Relaxed crystal structures

AlOF (Pmmn), relaxed in r2SCAN+rVV10:
{"group": "Pmmn", "origin": 2, "cell": {"a": 3.638, "b": 2.84, "c": 5.652}, "sites": [["Al", "2b", 0.25, 0.75, 0.1479], ["O", "2a", 0.25, 0.25, 0.9122], ["F", "2a", 0.25, 0.25, 0.3518]]}

Al2O2ClF (P21/m), relaxed in r2SCAN+rVV10:
{"group": "P2_1/m", "cell": {"a": 5.897, "b": 3.641, "c": 7.44, "beta": 105.02}, "sites": [["Al", "2e", 0.4218, 0.25, 0.1203], ["Al", "2e", 0.9038, 0.25, 0.1103], ["O", "2e", 0.1111, 0.25, 0.9457], ["O", "2e", 0.5976, 0.25, 0.9296], ["Cl", "2e", 0.2362, 0.25, 0.3548], ["F", "2e", 0.718, 0.25, 0.2714]]}

Al2O2ClF (P21/m), relaxed in r2SCAN:
{"group": "P2_1/m", "cell": {"a": 5.908, "b": 3.648, "c": 7.719, "beta": 103.95}, "sites": [["Al", "2e", 0.4189, 0.25, 0.1153], ["Al", "2e", 0.9011, 0.25, 0.1058], ["O", "2e", 0.1125, 0.25, 0.9482], ["O", "2e", 0.5995, 0.25, 0.9328], ["Cl", "2e", 0.2278, 0.25, 0.3406], ["F", "2e", 0.7112, 0.25, 0.2607]]}

Al2O2ClF (P-1), relaxed in r2SCAN+rVV10:
{"group": "P-1", "cell": {"a": 4.673, "b": 4.674, "c": 7.846, "alpha": 89.11, "beta": 102.78, "gamma": 78.1}, "sites": [["Al", "2i", 0.7877, 0.4949, 0.1091], ["Al", "2i", 0.2981, 0.9818, 0.1091], ["O", "2i", 0.9789, 0.2557, 0.9459], ["O", "2i", 0.4747, 0.7569, 0.9362], ["Cl", "2i", 0.1327, 0.215, 0.3352], ["F", "2i", 0.6003, 0.7221, 0.2561]]}

Al2O2ClF (P21), relaxed in r2SCAN+rVV10:
{"group": "P2_1", "cell": {"a": 5.436, "b": 4.884, "c": 8.057, "beta": 99.7}, "sites": [["Al", "2a", 0.1108, 0.2815, 0.1034], ["Al", "2a", 0.4383, 0.7817, 0.101], ["O", "2a", 0.1359, 0.6304, 0.045], ["O", "2a", 0.3859, 0.1315, 0.0456], ["Cl", "2a", 0.0654, 0.1741, 0.3447], ["F", "2a", 0.5644, 0.686, 0.2907]]}

Al2O2ClF (Pmmn), relaxed in r2SCAN+rVV10:
{"group": "Pmmn", "origin": 2, "cell": {"a": 3.621, "b": 2.992, "c": 13.38}, "sites": [["Cl", "2a", 0.25, 0.25, 0.1053], ["Al", "2b", 0.25, 0.75, 0.2315], ["O", "2a", 0.25, 0.25, 0.3276], ["O", "2a", 0.25, 0.25, 0.7395], ["Al", "2b", 0.25, 0.75, 0.6438], ["F", "2a", 0.25, 0.25, 0.5588]]}
